Relaxed structures: Al0.125Ga0.875As/In0.375Ga0.625As0.4375P0.5625 on GaAs(001)

Each layer is strained to the substrate's lattice, and an alloy is one quasirandom cell.

A superlattice of the two layers (Al4As33Ga35In9P15), relaxed in r2SCAN:
96
Lattice="7.9917 0 0 0 7.9917 0 0 0 34.1728" pbc="T T T"
Ga 3.934 0.002 0.66
Ga 0.043 4.036 0.677
Ga 3.944 3.996 0.673
Al 0.046 7.948 0.676
As 5.989 3.999 2.043
As 5.985 7.989 2.03
As 1.996 4 2.141
As 1.993 7.989 2.139
Ga 1.996 1.998 3.538
Al 5.993 1.994 3.464
Ga 2.005 5.995 3.543
Ga 5.983 5.996 3.473
As 4.014 1.999 4.916
As 7.972 1.998 4.917
As 4.011 5.994 4.932
As 7.974 5.995 4.916
Ga 4.002 0.004 6.341
Ga 7.985 0 6.334
Ga 4.002 3.993 6.341
Ga 7.984 3.997 6.335
As 1.994 0 7.748
As 1.997 3.996 7.75
As 5.997 0.001 7.757
As 5.994 3.995 7.759
Ga 1.995 1.998 9.17
Ga 5.997 1.999 9.17
Ga 1.996 5.995 9.169
Ga 5.997 5.994 9.169
As 4.001 1.992 10.58
As 7.988 1.996 10.593
As 4 6.002 10.579
As 7.989 5.996 10.593
Ga 4.007 -0.001 12.011
Al 7.979 0 12.011
Ga 4.002 3.998 11.979
Ga 7.986 3.996 12.009
As 1.997 0.003 13.401
As 2.016 3.995 13.392
As 5.976 3.992 13.427
As 5.997 0.004 13.458
Ga 2.019 2.001 14.812
Ga 2.012 5.992 14.801
Al 5.977 2.012 14.874
Ga 5.981 5.978 14.866
As 0.033 2.071 16.214
As 0.037 5.928 16.219
As 3.965 1.986 16.289
As 3.96 6.006 16.27
Ga 0.107 3.996 17.694
Ga 3.924 4.005 17.678
Ga 3.948 7.982 17.732
In 0.051 0.006 17.786
As 6.002 4.005 18.954
P 2.028 4.004 19.135
P 5.869 7.984 19.069
P 2.131 7.988 19.257
Ga 2.086 2.034 20.531
In 5.91 1.995 20.566
Ga 2.048 5.962 20.557
In 5.962 5.997 20.593
As 0.106 1.979 21.941
P 0.117 6.008 21.921
P 3.892 5.898 22.049
P 3.886 2.093 22.073
In 0.025 4.043 23.49
Ga 3.943 4.008 23.462
In 0.08 7.939 23.542
In 3.926 7.979 23.51
As 2.1 4.014 25.031
As 5.874 4.019 24.975
P 2.013 7.963 25.144
As 5.989 7.968 25.1
Ga 2.033 1.974 26.38
Ga 5.952 2.036 26.423
Ga 2.034 6.005 26.463
Ga 5.95 5.955 26.503
As 0.026 2.097 27.744
P 0.027 5.9 27.743
As 3.962 1.984 27.87
P 3.961 6.004 27.86
Ga 0.104 4.047 29.198
Ga 3.918 4.052 29.21
In 0.033 7.954 29.228
Ga 3.956 7.932 29.263
As 6.005 4.025 30.47
P 5.895 7.963 30.57
P 2.015 4.023 30.659
P 2.089 7.971 30.735
Ga 2.058 2.014 32.012
In 5.934 1.989 32.044
Ga 2.022 5.982 32.076
In 5.981 6.003 32.123
As 0.104 1.993 33.484
P 3.886 2.011 33.519
P 0.116 5.995 33.505
P 3.887 5.983 33.539
